Relaxed point defects in Hf2N4C (P-3m1)

Each is one defect in a periodic cell, named by the atoms that it adds and removes. Nearby atoms may have rearranged, and its site needn't be the most stable one. Unless it was free, the lattice is the bulk crystal's, which may come from another functional.

One interstitial N atom (C9Hf18N37, charge +2, atomic moments summing to 0.8 μB), loosely relaxed in r2SCAN:
64
Lattice="5.2721 -3.0439 -8.0408 0 6.0877 -8.0408 5.2721 3.0439 8.0408" pbc="T T T"
N 5.186 3.005 -13.329
C 5.318 2.978 -12.111
N 5.471 2.96 -10.89
Hf 7.179 3.944 -9.678
Hf 3.404 4.102 -9.362
Hf 5.331 1.091 -9.339
N 5.216 -0.943 -8.902
N 7.195 1.992 -8.897
N 3.536 2.082 -8.913
N 5.376 4.961 -8.865
N 8.727 5.038 -8.905
N 1.677 5.127 -8.906
N 5.749 3.873 -8.049
N 5.303 1.064 -7.178
N 6.868 4.091 -7.22
N 3.394 4.183 -7.191
Hf 5.223 -0.973 -6.728
Hf 7.114 1.954 -6.72
Hf 3.543 2.117 -6.746
Hf 1.635 5.119 -6.73
Hf 8.739 5.085 -6.746
Hf 5.091 5.148 -6.415
N 7.065 0.08 -5.276
N 1.681 3.06 -5.252
N 8.562 3.127 -5.299
N 3.562 -0.072 -5.209
N 5.094 3.171 -5.198
N 6.969 6.046 -5.223
N 3.463 6.164 -5.245
C 7.042 0.02 -4.051
C 8.624 3.084 -4.064
C 3.628 -0.111 -3.984
C 1.737 3.02 -4.022
C 5.184 3.049 -3.977
C 3.536 6.131 -4.025
C 7.031 6.11 -3.994
N 3.696 -0.148 -2.75
N 7.024 -0.062 -2.823
N 5.274 2.947 -2.758
N 1.798 2.988 -2.792
N 8.686 3.041 -2.84
N 3.605 6.094 -2.805
N 7.071 6.168 -2.77
Hf 5.3 0.987 -1.301
Hf 8.774 1.017 -1.346
Hf 1.698 1.072 -1.317
Hf 3.613 3.984 -1.314
Hf 7.085 4.043 -1.316
Hf 5.253 7.095 -1.314
N 5.344 5.057 -0.859
N 3.533 1.963 -0.837
N 7.013 2.011 -0.832
N 8.771 0.996 0.831
N 5.197 7.089 0.833
N 5.264 0.952 0.863
N 1.699 1.071 0.854
N 3.597 4.018 0.862
N 7.112 4.051 0.857
Hf 3.507 2.01 1.308
Hf 7.028 2.021 1.343
Hf 5.346 5.053 1.314
N 5.35 3.013 2.792
C 5.276 3.056 4.02
N 5.201 3.096 5.249

One interstitial N atom (C9Hf18N37, charge -2, atomic moments summing to 0.7 μB), loosely relaxed in r2SCAN:
64
Lattice="5.2721 -3.0439 -8.0408 0 6.0877 -8.0408 5.2721 3.0439 8.0408" pbc="T T T"
N 5.243 3.066 -13.287
C 5.28 3.061 -12.06
N 5.305 3.055 -10.832
Hf 5.286 1 -9.376
Hf 3.515 4.059 -9.381
Hf 7.068 4.051 -9.389
N 3.52 2.004 -8.969
N 5.294 -1.033 -8.87
N 7.017 2.029 -8.869
N 1.769 5.078 -8.887
N 5.265 5.078 -8.89
N 8.792 5.103 -8.886
N 5.247 1.012 -7.255
N 3.514 3.987 -7.278
N 7.024 4.073 -7.191
Hf 3.513 2.001 -6.772
Hf 5.284 -1 -6.714
Hf 7.003 2.036 -6.727
Hf 1.823 5.049 -6.673
Hf 5.207 5.055 -6.678
Hf 8.783 5.078 -6.73
N 3.508 0.03 -5.283
N 1.744 2.988 -5.294
N 5.279 2.984 -5.295
N 6.732 0.231 -5.208
N 8.771 3.136 -5.226
N 7.046 6.109 -5.249
N 3.523 5.44 -5.147
C 3.515 0.002 -4.052
C 1.717 3.041 -4.065
C 5.316 3.036 -4.067
C 3.513 6.31 -4.061
C 6.864 0.136 -3.993
C 8.785 3.049 -4.005
C 7.022 6.107 -4.022
N 3.523 -0.033 -2.826
N 6.971 0.057 -2.77
N 8.8 2.967 -2.776
N 1.682 3.087 -2.84
N 5.359 3.079 -2.842
N 7.01 6.101 -2.793
N 3.505 5.988 -2.737
Hf 3.51 4.143 -1.398
Hf 1.784 1.019 -1.278
Hf 5.248 1.019 -1.283
Hf 8.787 1.028 -1.312
Hf 7.021 4.05 -1.337
Hf 5.24 7.094 -1.35
N 3.518 2.078 -0.932
N 7.014 2.018 -0.832
N 5.287 5.072 -0.836
N 7.048 4.057 0.784
N 1.792 1.023 0.92
N 5.235 1.031 0.914
N 8.788 1.038 0.855
N 3.515 4.082 0.931
N 5.27 7.12 0.853
Hf 7.021 2.043 1.324
Hf 5.299 5.083 1.308
Hf 3.515 2.068 1.456
N 5.564 3.277 2.831
N 3.514 1.431 3.474
C 5.441 3.178 4.045
N 5.344 3.096 5.27

One interstitial Hf atom (C9Hf19N36, charge +3, atomic moments summing to 0.8 μB), loosely relaxed in r2SCAN:
64
Lattice="5.2721 -3.0439 -8.0408 0 6.0877 -8.0408 5.2721 3.0439 8.0408" pbc="T T T"
N 4.515 3.484 -12.807
C 4.997 3.205 -11.722
N 5.429 2.945 -10.61
N 9.061 5.157 -9.356
N 5.338 -1.304 -9.315
Hf 5.328 0.903 -9.332
Hf 3.58 4.019 -9.312
Hf 7.153 4.058 -9.324
N 3.572 1.952 -8.888
N 1.703 5.1 -8.876
N 5.368 5.065 -8.896
N 7.036 2.023 -8.848
N 3.644 3.983 -7.256
N 5.297 0.833 -7.209
N 7.2 4.122 -7.204
Hf 3.548 1.962 -6.76
Hf 5.345 5.073 -6.765
Hf 7.03 2.021 -6.739
Hf 1.987 4.935 -6.553
Hf 5.229 -0.906 -6.129
Hf 8.662 5.054 -6.112
N 5.353 2.989 -5.255
N 1.935 3.06 -5.297
N 3.583 5.921 -5.306
N 3.389 0.138 -5.242
N 7.03 0.137 -5.198
N 8.648 2.952 -5.186
N 6.831 6.119 -5.229
C 1.909 3.105 -4.077
C 3.535 5.911 -4.086
C 3.546 0.05 -4.03
C 7.009 0.172 -3.97
C 5.273 3.042 -4.023
C 8.639 2.975 -3.959
C 7.001 6.034 -4.019
N 3.514 5.924 -2.858
N 3.707 -0.028 -2.818
N 6.963 0.186 -2.751
N 1.875 3.122 -2.85
N 5.194 3.096 -2.791
N 7.167 5.939 -2.808
N 8.64 3.03 -2.738
Hf 1.886 1.029 -1.919
Hf 5.314 6.982 -1.94
Hf 8.561 1.145 -1.488
Hf 5.203 1.014 -1.288
Hf 3.512 4.061 -1.307
Hf 6.998 4.125 -1.28
N 3.352 1.964 -0.84
N 6.906 2.105 -0.788
N 5.243 5.258 -0.837
Hf 5.257 9.106 -0.002
N 5.179 1.022 0.844
N 8.83 0.967 0.831
N 3.508 4.061 0.802
N 6.971 4.135 0.848
N 1.481 0.914 1.28
Hf 3.391 2.022 1.279
Hf 6.964 2.063 1.268
Hf 5.214 5.177 1.283
N 5.206 7.378 1.303
N 5.112 3.131 2.566
C 5.551 2.885 3.678
N 6.038 2.616 4.763

One interstitial C atom (C10Hf18N36, charge +4), loosely relaxed in r2SCAN:
64
Lattice="5.2721 -3.0439 -8.0408 0 6.0877 -8.0408 5.2721 3.0439 8.0408" pbc="T T T"
N 5.199 3.078 -13.173
C 5.166 3.098 -11.945
N 5.183 3.09 -10.717
Hf 3.514 4.059 -9.366
Hf 5.229 1.033 -9.325
Hf 6.993 4.083 -9.325
N 1.653 5.132 -9.124
N 5.314 -1.026 -8.874
N 7.012 2.036 -8.883
N 8.818 5.042 -8.88
N 3.478 2.07 -8.849
N 5.219 5.073 -8.846
C 1.154 5.424 -7.91
N 5.25 1.008 -7.176
N 7.032 4.082 -7.177
N 3.359 4.143 -7.083
Hf 5.214 -1.042 -6.693
Hf 3.49 2.007 -6.72
Hf 7.002 2.044 -6.742
Hf 5.275 5.093 -6.717
Hf 8.789 5.134 -6.695
Hf 1.98 4.93 -5.856
N 6.997 -0.307 -5.329
N 3.503 -0.016 -5.305
N 9.041 3.209 -5.324
N 7.037 6.099 -5.304
N 1.633 2.899 -5.206
N 5.208 3.082 -5.223
N 3.556 6.272 -5.209
C 7.003 -0.204 -4.09
C 3.518 0.019 -4.075
C 8.953 3.158 -4.086
C 7.012 6.076 -4.075
C 1.678 2.948 -3.972
C 5.194 3.093 -3.99
C 3.547 6.199 -3.975
N 7.007 -0.103 -2.866
N 8.864 3.105 -2.861
N 3.519 0.062 -2.843
N 1.75 3.05 -2.766
N 5.172 3.11 -2.753
N 3.507 6.076 -2.768
N 6.975 6.061 -2.842
Hf 1.739 1.123 -1.566
Hf 5.172 7.062 -1.569
Hf 8.787 1.017 -1.368
Hf 5.225 1.026 -1.349
Hf 3.499 4.067 -1.264
Hf 6.993 4.083 -1.345
N 7.018 2.027 -0.92
N 3.402 2.013 -0.799
N 5.23 5.18 -0.796
N 1.561 0.495 0.751
N 5.244 1.04 0.816
N 8.766 1.023 0.806
N 6.988 4.063 0.812
N 5.628 7.533 0.753
N 3.511 4.056 0.873
Hf 3.504 2.016 1.299
Hf 7.008 2.039 1.281
Hf 5.27 5.07 1.303
N 5.234 3.066 2.682
C 5.202 3.089 3.909
N 5.184 3.107 5.14

One interstitial C atom (C10Hf18N36, charge +3, atomic moments summing to 0.7 μB), loosely relaxed in r2SCAN:
64
Lattice="5.2721 -3.0439 -8.0408 0 6.0877 -8.0408 5.2721 3.0439 8.0408" pbc="T T T"
N 5.165 3.101 -13.192
C 5.164 3.101 -11.965
N 5.204 3.079 -10.736
Hf 3.534 4.05 -9.364
Hf 5.236 1.032 -9.335
Hf 6.999 4.075 -9.336
N 1.695 5.108 -9.09
N 5.279 -1.017 -8.885
N 7.018 2.032 -8.875
N 3.486 2.056 -8.86
N 5.239 5.079 -8.857
N 8.793 5.068 -8.892
C 1.166 5.412 -7.867
N 5.257 1.006 -7.179
N 7.034 4.075 -7.181
N 3.415 4.115 -7.107
Hf 5.208 -1.042 -6.71
Hf 3.497 2.006 -6.723
Hf 7.009 2.038 -6.743
Hf 5.282 5.092 -6.72
Hf 8.782 5.136 -6.713
Hf 1.988 4.931 -5.937
N 6.998 -0.302 -5.326
N 3.49 0 -5.3
N 9.034 3.209 -5.322
N 7.011 6.103 -5.3
N 1.686 2.874 -5.198
N 5.255 3.059 -5.221
N 3.608 6.251 -5.199
C 6.999 -0.192 -4.09
C 3.507 0.024 -4.07
C 8.939 3.158 -4.085
C 6.998 6.079 -4.07
C 1.706 2.96 -3.966
C 5.21 3.082 -3.99
C 3.552 6.17 -3.968
N 7 -0.082 -2.867
N 8.841 3.105 -2.862
N 3.515 0.054 -2.839
N 1.737 3.038 -2.751
N 5.16 3.108 -2.756
N 3.512 6.087 -2.752
N 6.976 6.061 -2.838
Hf 1.712 1.1 -1.528
Hf 5.179 7.092 -1.529
Hf 8.769 1.028 -1.37
Hf 5.213 1.03 -1.347
Hf 3.499 4.069 -1.267
Hf 6.988 4.094 -1.346
N 6.997 2.039 -0.921
N 3.397 2.013 -0.806
N 5.23 5.177 -0.802
N 1.545 0.561 0.752
N 5.233 1.039 0.808
N 8.74 1.036 0.804
N 6.985 4.074 0.806
N 5.558 7.507 0.757
N 3.525 4.049 0.883
Hf 3.475 1.99 1.292
Hf 6.986 2.051 1.279
Hf 5.28 5.111 1.3
N 5.258 3.058 2.7
C 5.219 3.081 3.925
N 5.191 3.1 5.159

N in place of one Hf atom (C9Hf17N37, charge +1), loosely relaxed in r2SCAN:
63
Lattice="5.2721 -3.0439 -8.0408 0 6.0877 -8.0408 5.2721 3.0439 8.0408" pbc="T T T"
N 5.261 2.49 -13.098
C 5.264 2.805 -11.926
N 5.27 3.09 -10.716
Hf 3.489 4.092 -9.351
Hf 5.268 1.142 -9.259
Hf 7.044 4.091 -9.344
N 5.262 -1.005 -8.861
N 3.422 2.052 -8.931
N 7.114 2.056 -8.924
N 1.728 5.128 -8.848
N 5.266 5.074 -8.827
N 8.802 5.135 -8.845
N 5.266 -1.631 -7.623
N 5.265 1.219 -7.229
N 3.465 4.073 -7.159
N 7.051 4.08 -7.154
Hf 3.491 2.009 -6.725
Hf 7.035 2.017 -6.725
Hf 5.255 5.048 -6.728
Hf 1.663 5.011 -6.647
Hf 8.865 5.004 -6.635
N 1.702 3.019 -5.272
N 8.816 3.02 -5.269
N 3.171 6.239 -5.303
N 7.342 6.257 -5.309
N 3.214 0.176 -5.19
N 7.327 0.169 -5.185
N 5.265 3.199 -5.143
C 3.343 6.26 -4.077
C 7.179 6.272 -4.081
C 3.372 0.083 -3.991
C 7.156 0.084 -3.988
C 1.737 2.989 -4.045
C 8.781 2.985 -4.042
C 5.269 3.037 -3.932
N 3.519 6.278 -2.865
N 7.006 6.287 -2.87
N 3.491 0.012 -2.752
N 8.74 2.944 -2.811
N 1.778 2.951 -2.814
N 7.029 0.024 -2.749
N 5.275 2.885 -2.7
Hf 1.785 0.971 -1.498
Hf 8.729 0.971 -1.499
Hf 5.26 7.095 -1.353
Hf 5.26 0.986 -1.251
Hf 3.511 3.993 -1.311
Hf 7.015 3.982 -1.303
N 5.266 5.046 -0.936
N 3.422 1.921 -0.748
N 7.104 1.908 -0.723
N 1.189 1.04 0.818
N 9.358 1.023 0.815
N 3.537 4.014 0.796
N 6.984 4.017 0.8
N 5.26 7.025 0.788
N 5.25 1.052 0.958
Hf 3.421 2.039 1.342
Hf 5.261 5.027 1.283
Hf 7.063 2.051 1.368
N 5.285 3.062 2.748
C 5.272 3.092 3.97
N 5.264 3.122 5.203

N in place of one Hf atom (C9Hf17N37, charge -1), loosely relaxed in r2SCAN:
63
Lattice="5.2721 -3.0439 -8.0408 0 6.0877 -8.0408 5.2721 3.0439 8.0408" pbc="T T T"
N 5.245 2.654 -13.195
C 5.266 2.869 -11.998
N 5.289 3.056 -10.769
Hf 3.487 4.047 -9.365
Hf 5.295 1.071 -9.258
Hf 7 4.073 -9.35
N 3.47 2.008 -8.933
N 7.089 2.053 -8.91
N 1.717 5.045 -8.932
N 8.756 5.115 -8.864
N 5.238 5.052 -8.84
N 5.166 -1.063 -8.746
N 4.815 -1.254 -7.411
N 5.274 1.21 -7.213
N 3.461 4.036 -7.18
N 7.04 4.076 -7.163
Hf 3.505 2 -6.711
Hf 7.042 2.017 -6.726
Hf 5.228 5.047 -6.73
Hf 1.72 5.084 -6.711
Hf 8.808 5.053 -6.696
N 8.79 3.092 -5.278
N 7.226 6.21 -5.313
N 3.18 0.177 -5.16
N 7.389 0.205 -5.173
N 1.641 2.982 -5.192
N 5.258 3.143 -5.218
N 3.567 6.057 -5.232
C 8.775 3.016 -4.055
C 7.15 6.158 -4.083
C 3.367 0.078 -3.962
C 7.155 0.074 -3.996
C 1.613 2.964 -3.965
C 5.291 3.073 -3.996
C 3.542 6.103 -4.007
N 7.067 6.104 -2.863
N 6.968 -0.031 -2.765
N 8.746 2.929 -2.827
N 5.327 3.003 -2.766
N 3.521 6.15 -2.778
N 3.533 -0.008 -2.734
N 1.594 2.951 -2.728
Hf 8.676 0.956 -1.523
Hf 5.268 0.987 -1.303
Hf 7.021 4.026 -1.333
Hf 3.546 4.07 -1.311
Hf 5.236 7.117 -1.337
Hf 1.797 1.01 -1.224
N 3.553 2.051 -0.868
N 5.301 5.092 -0.908
N 7.054 1.982 -0.81
N 8.977 1.122 0.693
N 1.89 0.932 0.821
N 6.993 4.037 0.794
N 3.563 4.079 0.799
N 5.227 7.087 0.791
N 5.287 1.014 0.881
Hf 3.498 2.034 1.322
Hf 5.288 5.08 1.283
Hf 7.014 2.068 1.358
N 5.328 3.026 2.772
C 5.256 3.057 3.996
N 5.168 3.08 5.223

N in place of one Hf atom (C9Hf17N37, charge -3), loosely relaxed in r2SCAN:
63
Lattice="5.2721 -3.0439 -8.0408 0 6.0877 -8.0408 5.2721 3.0439 8.0408" pbc="T T T"
N 5.294 2.595 -13.164
C 5.306 2.818 -11.972
N 5.324 3.017 -10.745
Hf 3.5 4.014 -9.361
Hf 7.067 4.104 -9.342
Hf 5.371 1.126 -9.215
N 3.492 1.967 -8.951
N 7.189 2.106 -8.908
N 1.767 5.039 -8.901
N 8.853 5.095 -8.943
N 5.163 -0.969 -8.832
N 5.248 4.996 -8.824
N 4.053 -0.768 -7.9
N 5.415 1.352 -7.182
N 7.12 4.164 -7.184
N 3.48 3.951 -7.149
Hf 3.544 1.883 -6.775
Hf 8.896 5.196 -6.78
Hf 7.173 2.114 -6.726
Hf 5.251 5.007 -6.722
Hf 1.751 5.061 -6.695
N 8.866 3.021 -5.289
N 7.178 6.213 -5.289
N 3.245 0.248 -5.165
N 1.632 2.961 -5.183
N 5.462 3.278 -5.16
N 3.49 5.987 -5.242
N 7.446 0.21 -5.134
C 8.691 2.955 -4.078
C 7.133 6.183 -4.063
C 3.445 0.061 -3.98
C 7.185 0.054 -3.962
C 1.619 2.995 -3.958
C 5.32 3.125 -3.961
C 3.552 6.054 -4.02
N 8.502 2.882 -2.87
N 3.624 -0.12 -2.769
N 3.616 6.12 -2.798
N 7.08 6.144 -2.838
N 6.961 -0.076 -2.746
N 1.623 3.04 -2.723
N 5.19 2.969 -2.745
Hf 8.692 1.028 -1.426
Hf 5.294 7.086 -1.355
Hf 5.169 0.933 -1.301
Hf 7.024 3.942 -1.311
Hf 3.574 4.036 -1.309
Hf 1.669 1.008 -1.127
N 5.324 5.064 -0.911
N 6.866 1.932 -0.843
N 3.45 2.009 -0.84
N 8.896 1.109 0.83
N 3.601 4.032 0.797
N 6.975 4.012 0.792
N 5.273 7.071 0.775
N 1.797 0.933 0.902
N 5.21 0.961 0.909
Hf 3.449 2.005 1.342
Hf 6.993 2.011 1.305
Hf 5.302 5.069 1.296
N 5.33 3.008 2.788
C 5.301 3.06 4.013
N 5.251 3.105 5.241

N in place of one Hf atom (C9Hf17N37, charge -2, atomic moments summing to 0.7 μB), loosely relaxed in r2SCAN:
63
Lattice="5.2721 -3.0439 -8.0408 0 6.0877 -8.0408 5.2721 3.0439 8.0408" pbc="T T T"
N 5.28 2.61 -13.17
C 5.298 2.841 -11.98
N 5.323 3.046 -10.753
Hf 3.494 4.034 -9.365
Hf 7.043 4.093 -9.355
Hf 5.36 1.142 -9.267
N 3.483 1.97 -8.964
N 7.19 2.09 -8.935
N 1.761 5.076 -8.914
N 8.82 5.078 -8.917
N 5.244 5.024 -8.83
N 5.055 -0.958 -8.746
N 4.196 -0.855 -7.613
N 5.396 1.328 -7.235
N 3.47 3.974 -7.165
N 7.086 4.128 -7.195
Hf 3.544 1.902 -6.771
Hf 7.148 2.085 -6.739
Hf 5.247 5.017 -6.725
Hf 1.744 5.085 -6.699
Hf 8.883 5.087 -6.734
N 8.837 3.072 -5.312
N 3.503 6.019 -5.267
N 7.18 6.187 -5.285
N 3.217 0.225 -5.169
N 7.418 0.234 -5.159
N 1.614 2.955 -5.162
N 5.398 3.233 -5.172
C 8.703 2.97 -4.095
C 7.124 6.171 -4.058
C 3.441 0.058 -3.983
C 7.191 0.072 -3.983
C 5.319 3.1 -3.964
C 3.561 6.083 -4.042
C 1.574 2.961 -3.938
N 8.556 2.861 -2.885
N 3.644 -0.104 -2.774
N 7.011 -0.065 -2.757
N 3.619 6.146 -2.82
N 7.062 6.149 -2.832
N 1.547 2.977 -2.699
N 5.248 2.966 -2.738
Hf 8.684 0.957 -1.468
Hf 5.292 7.097 -1.357
Hf 5.205 0.957 -1.304
Hf 3.586 4.032 -1.312
Hf 7.025 3.974 -1.333
Hf 1.665 1.034 -1.132
N 3.475 1.998 -0.855
N 5.321 5.074 -0.914
N 6.983 1.932 -0.823
N 8.925 1.025 0.83
N 3.602 4.033 0.791
N 6.98 4.019 0.781
N 5.287 7.07 0.773
N 1.783 0.966 0.885
N 5.256 0.987 0.89
Hf 3.465 2.004 1.33
Hf 7.043 2.028 1.334
Hf 5.306 5.068 1.293
N 5.335 3.022 2.803
C 5.285 3.091 4.024
N 5.217 3.152 5.255

N in place of one C atom (C8Hf18N37, charge +1), loosely relaxed in r2SCAN:
63
Lattice="5.2721 -3.0439 -8.0408 0 6.0877 -8.0408 5.2721 3.0439 8.0408" pbc="T T T"
N 5.269 3.041 -13.238
N 5.272 3.044 -12.062
N 5.275 3.047 -10.884
Hf 5.273 0.984 -9.335
Hf 3.488 4.077 -9.338
Hf 7.058 4.076 -9.336
N 5.275 -1.029 -8.876
N 3.53 2.035 -8.921
N 7.021 2.036 -8.917
N 1.75 5.077 -8.875
N 5.276 5.059 -8.919
N 8.802 5.079 -8.878
N 5.27 1.029 -7.203
N 3.523 4.053 -7.207
N 7.014 4.052 -7.202
Hf 5.271 -0.983 -6.744
Hf 3.516 2.029 -6.719
Hf 7.029 2.028 -6.716
Hf 1.785 5.054 -6.743
Hf 5.27 5.07 -6.718
Hf 8.758 5.054 -6.744
N 3.526 0.008 -5.252
N 7.006 0.013 -5.253
N 5.263 3.046 -5.255
N 1.767 3.056 -5.253
N 8.763 3.056 -5.252
N 3.508 6.07 -5.252
N 7.027 6.071 -5.252
C 3.513 0.001 -4.021
C 7.032 0.003 -4.023
C 1.758 3.041 -4.022
C 5.271 3.043 -4.024
C 8.786 3.04 -4.022
C 3.517 6.088 -4.022
C 7.028 6.089 -4.022
N 3.504 -0.014 -2.79
N 7.056 -0.013 -2.792
N 1.744 3.034 -2.791
N 5.278 3.042 -2.793
N 8.813 3.03 -2.791
N 3.518 6.107 -2.791
N 7.037 6.107 -2.791
Hf 1.756 1.014 -1.319
Hf 5.272 1.016 -1.325
Hf 8.789 1.016 -1.32
Hf 3.516 4.06 -1.326
Hf 7.03 4.061 -1.325
Hf 5.273 7.106 -1.319
N 3.508 2.022 -0.847
N 7.04 2.024 -0.848
N 5.275 5.082 -0.846
N 5.269 1.005 0.842
N 3.503 4.065 0.842
N 7.037 4.066 0.842
N 1.742 1.009 0.882
N 8.797 1.007 0.882
N 5.269 7.117 0.882
Hf 3.517 2.029 1.32
Hf 7.026 2.029 1.321
Hf 5.271 5.069 1.32
N 5.267 3.046 2.791
C 5.274 3.044 4.022
N 5.282 3.042 5.253

Hf in place of one N atom (C9Hf19N35, charge +1), loosely relaxed in r2SCAN:
63
Lattice="5.2721 -3.0439 -8.0408 0 6.0877 -8.0408 5.2721 3.0439 8.0408" pbc="T T T"
N 5.203 2.666 -13.289
C 5.363 3.328 -12.201
N 5.248 3.223 -10.879
Hf 3.485 4.041 -9.356
Hf 5.202 1.002 -9.349
Hf 7.099 3.99 -9.232
N 3.478 2.039 -8.854
N 6.965 1.99 -8.851
N 1.751 5.033 -8.854
N 5.254 -1.025 -8.846
N 8.794 5.056 -8.837
N 3.649 4.137 -7.259
N 6.906 4.106 -7.191
N 5.205 0.988 -7.137
Hf 5.203 -1.058 -6.677
Hf 3.455 2.014 -6.685
Hf 6.958 2.01 -6.712
Hf 1.714 5.029 -6.682
Hf 8.815 5.036 -6.623
Hf 5.257 5.062 -6.411
N 7.023 -0.014 -5.318
N 1.867 3.101 -5.251
N 3.138 0.113 -5.248
N 5.247 3.043 -5.174
N 8.662 3.003 -5.241
N 3.488 6.075 -5.181
N 6.963 6.063 -5.147
C 3.8 -0.072 -4.165
C 7.533 0.277 -4.217
C 1.806 3.071 -4.021
C 8.754 3.08 -4.012
C 3.447 6.094 -3.951
C 5.246 2.99 -3.945
C 7.003 6.078 -3.921
Hf 5.682 -0.776 -3.362
N 7.622 0.337 -2.991
N 3.664 -0.117 -2.841
N 1.748 3.042 -2.791
N 8.83 3.141 -2.788
N 5.25 2.951 -2.72
N 3.419 6.114 -2.725
N 7.018 6.079 -2.694
Hf 1.709 0.964 -1.3
Hf 3.443 4.02 -1.298
Hf 6.995 4.062 -1.293
Hf 5.262 7.067 -1.296
Hf 8.79 1.012 -1.248
Hf 5.247 1.105 -1.189
N 5.194 5.024 -0.872
N 3.451 1.989 -0.814
N 7.025 2.032 -0.8
N 6.956 4.08 0.827
N 5.256 7.026 0.83
N 5.246 0.891 0.853
N 1.7 0.973 0.895
N 8.735 0.978 0.942
N 3.437 4.016 0.851
Hf 3.462 1.976 1.326
Hf 5.198 5.025 1.305
Hf 7.02 2.057 1.421
N 5.176 2.983 2.801
C 5.283 3.004 4.031
N 5.37 3.02 5.256

Hf in place of one N atom (C9Hf19N35, charge +3), loosely relaxed in r2SCAN:
63
Lattice="5.2721 -3.0439 -8.0408 0 6.0877 -8.0408 5.2721 3.0439 8.0408" pbc="T T T"
C 4.641 2.787 -12.488
Hf 5.21 0.602 -12.371
N 5.154 2.536 -11.369
Hf 3.476 4.113 -9.37
Hf 5.32 1.16 -9.285
Hf 7.223 4.176 -9.287
N 3.525 2.085 -8.957
N 5.336 4.991 -8.97
N 5.255 -0.888 -8.911
N 7.093 2.147 -8.939
N 1.668 5.07 -8.862
N 9.038 5.115 -8.758
N 5.317 1.152 -7.186
N 3.525 4.073 -7.224
N 7.153 4.129 -7.139
Hf 1.84 5.151 -6.803
Hf 5.263 -0.841 -6.698
Hf 3.523 2.052 -6.729
Hf 7.093 2.082 -6.724
Hf 5.312 5.054 -6.747
Hf 8.8 5.259 -6.572
N 3.576 0.108 -5.253
N 3.424 6.082 -5.311
N 6.982 6.156 -5.305
N 7.012 0.009 -5.238
N 5.293 3.158 -5.244
N 8.683 2.56 -5.101
N 1.92 2.705 -5.117
C 3.483 6.176 -4.091
C 7.02 6.16 -4.078
C 3.54 0.032 -4.025
C 7.109 -0.019 -4.009
C 5.267 3.178 -4.015
C 8.442 2.701 -3.895
C 2.018 2.819 -3.892
N 7.052 6.159 -2.85
N 3.563 6.269 -2.865
N 3.499 -0.027 -2.793
N 7.21 -0.028 -2.779
N 5.245 3.192 -2.78
N 8.634 3.039 -2.728
N 1.772 3.108 -2.715
Hf 5.285 7.181 -1.66
Hf 5.25 0.99 -1.337
Hf 1.707 1.057 -1.29
Hf 8.804 1.066 -1.254
Hf 3.546 4.097 -1.328
Hf 7.018 4.106 -1.334
N 3.488 2.025 -0.88
N 6.989 2.033 -0.866
N 5.276 5.274 -0.842
N 5.234 0.983 0.805
N 3.534 4.051 0.768
N 7.038 4.086 0.775
N 1.669 1.068 0.881
N 8.803 1.14 0.887
Hf 5.286 5.043 1.212
Hf 3.496 2.029 1.283
Hf 6.977 2.059 1.278
N 5.34 7.177 1.612
N 5.281 3.051 2.702
C 5.309 3.102 3.929
N 5.332 3.159 5.161

Hf in place of one N atom (C9Hf19N35, charge +5), loosely relaxed in r2SCAN:
63
Lattice="5.2721 -3.0439 -8.0408 0 6.0877 -8.0408 5.2721 3.0439 8.0408" pbc="T T T"
C 5.269 3.638 -12.606
Hf 5.267 0.755 -12.39
N 5.259 2.806 -11.755
Hf 3.431 4.096 -9.357
Hf 7.115 4.113 -9.35
Hf 5.28 0.97 -9.144
N 3.561 2.056 -8.984
N 6.992 2.073 -8.985
N 5.268 5.026 -9.035
N 5.275 -1.056 -8.798
N 1.598 5.013 -8.807
N 8.968 4.997 -8.788
N 3.527 4.053 -7.242
N 7.002 4.056 -7.244
N 5.273 1.031 -7.128
Hf 1.869 5.116 -6.766
Hf 5.269 5.076 -6.751
Hf 8.655 5.117 -6.752
Hf 3.527 2.039 -6.705
Hf 7.016 2.042 -6.699
Hf 5.279 -0.965 -6.602
N 3.524 6.022 -5.313
N 7.024 6.019 -5.298
N 3.462 0.074 -5.243
N 7.07 0.084 -5.231
N 5.263 3.08 -5.248
N 1.944 2.895 -5.12
N 8.555 2.964 -5.112
C 3.513 6.076 -4.09
C 7.04 6.071 -4.075
C 3.402 0.027 -4.01
C 7.153 0.021 -4
C 5.269 3.122 -4.017
C 2.022 2.84 -3.884
C 8.506 2.869 -3.876
N 3.511 6.133 -2.857
N 3.345 -0.014 -2.78
N 7.231 -0.04 -2.773
N 5.274 3.159 -2.78
N 7.06 6.121 -2.842
N 1.67 2.997 -2.718
N 8.887 2.975 -2.714
Hf 5.269 7.145 -1.725
Hf 1.733 0.994 -1.255
Hf 5.269 1.034 -1.33
Hf 8.818 0.983 -1.251
Hf 3.522 4.112 -1.327
Hf 7.022 4.108 -1.322
N 7.064 2.047 -0.864
N 3.486 2.057 -0.857
N 5.274 5.262 -0.838
N 5.272 1.014 0.814
N 3.508 4.12 0.793
N 7.038 4.103 0.786
N 1.749 1.021 0.939
N 8.804 1.016 0.939
Hf 5.28 5.041 1.182
Hf 3.526 2.066 1.303
Hf 7.027 2.056 1.301
N 5.268 7.236 1.762
N 5.265 3.152 2.719
C 5.273 3.119 3.947
N 5.278 3.086 5.182
